Relaxed structures: Nb8Au

Films of Nb8Au with (110) faces were cut to different thicknesses. Each has the bulk's composition, and bare surfaces. The in-plane lattice was held at the bulk's, and all atoms relaxed.

The (110) surface of Nb8Au (I4/mmm), 6.8 Å film, relaxed in r2SCAN:
9
Lattice="3.404 0 0 -1.702 6.8854 0 0 0 17.6127" pbc="T T F"
Nb 0 0 6.496
Nb 1.702 2.255 6.627
Nb 0 4.63 6.627
Au 1.702 0 8.806
Nb 0 2.253 8.806
Nb 1.702 4.632 8.806
Nb 1.702 2.255 10.986
Nb 0 4.63 10.986
Nb 0 0 11.117

The (110) surface of Nb8Au (I4/mmm), 6.8 Å film, relaxed in PBEsol:
9
Lattice="3.3681 0 0 -1.6841 6.8316 0 0 0 17.6127" pbc="T T F"
Nb 0 0 6.532
Nb 1.684 2.256 6.628
Nb 0 4.575 6.628
Au 1.684 0 8.806
Nb 0 2.239 8.806
Nb 1.684 4.592 8.806
Nb 1.684 2.256 10.985
Nb 0 4.575 10.985
Nb 0 0 11.081

The (110) surface of Nb8Au (I4/mmm), 13.7 Å film, relaxed in r2SCAN:
18
Lattice="3.404 0 0 -1.702 6.8854 0 0 0 24.4443" pbc="T T F"
Nb 0 0 6.496
Nb 1.702 2.262 6.621
Nb 0 4.624 6.621
Au 1.702 0 8.801
Nb 0 2.282 8.784
Nb 1.702 4.603 8.784
Nb 0 0 11.115
Nb 1.702 2.276 11.063
Nb 0 4.609 11.063
Nb 1.702 0 13.329
Nb 0 2.276 13.382
Nb 1.702 4.609 13.382
Au 0 0 15.643
Nb 1.702 2.282 15.66
Nb 0 4.603 15.66
Nb 0 2.262 17.823
Nb 1.702 4.624 17.823
Nb 1.702 0 17.949

The (110) surface of Nb8Au (I4/mmm), 13.7 Å film, relaxed in PBEsol:
18
Lattice="3.3681 0 0 -1.6841 6.8316 0 0 0 24.4443" pbc="T T F"
Nb 0 0 6.561
Nb 1.684 2.255 6.645
Nb 0 4.577 6.645
Au 1.684 0 8.843
Nb 0 2.266 8.807
Nb 1.684 4.566 8.807
Nb 0 0 11.124
Nb 1.684 2.262 11.074
Nb 0 4.57 11.074
Nb 1.684 0 13.32
Nb 0 2.262 13.371
Nb 1.684 4.57 13.371
Au 0 0 15.601
Nb 1.684 2.266 15.637
Nb 0 4.566 15.637
Nb 0 2.255 17.799
Nb 1.684 4.577 17.799
Nb 1.684 0 17.884

The (110) surface of Nb8Au (I4/mmm), 20.5 Å film, relaxed in r2SCAN:
27
Lattice="3.404 0 0 -1.702 6.8854 0 0 0 31.276" pbc="T T F"
Nb 0 0 6.471
Nb 1.702 2.26 6.592
Nb 0 4.626 6.592
Au 1.702 0 8.782
Nb 0 2.283 8.755
Nb 1.702 4.603 8.755
Nb 1.702 2.279 11.035
Nb 0 4.606 11.035
Nb 0 0 11.094
Nb 1.702 0 13.312
Nb 0 2.283 13.351
Nb 1.702 4.602 13.351
Au 0 0 15.638
Nb 1.702 2.329 15.638
Nb 0 4.557 15.638
Nb 0 2.283 17.925
Nb 1.702 4.602 17.925
Nb 1.702 0 17.964
Nb 0 0 20.182
Nb 1.702 2.279 20.241
Nb 0 4.606 20.241
Au 1.702 0 22.494
Nb 0 2.283 22.521
Nb 1.702 4.603 22.521
Nb 1.702 2.26 24.684
Nb 0 4.626 24.684
Nb 0 0 24.805

The (110) surface of Nb8Au (I4/mmm), 20.5 Å film, relaxed in PBEsol:
27
Lattice="3.3681 0 0 -1.6841 6.8316 0 0 0 31.276" pbc="T T F"
Nb 0 0 6.561
Nb 1.684 2.251 6.643
Nb 0 4.58 6.643
Au 1.684 0 8.847
Nb 0 2.266 8.805
Nb 1.684 4.565 8.805
Nb 0 0 11.129
Nb 1.684 2.262 11.069
Nb 0 4.569 11.069
Nb 1.684 0 13.333
Nb 0 2.267 13.366
Nb 1.684 4.565 13.366
Au 0 0 15.638
Nb 1.684 2.309 15.638
Nb 0 4.522 15.638
Nb 1.684 0 17.943
Nb 0 2.267 17.91
Nb 1.684 4.565 17.91
Nb 0 0 20.147
Nb 1.684 2.262 20.207
Nb 0 4.569 20.207
Au 1.684 0 22.429
Nb 0 2.266 22.471
Nb 1.684 4.565 22.471
Nb 1.684 2.251 24.633
Nb 0 4.58 24.633
Nb 0 0 24.715
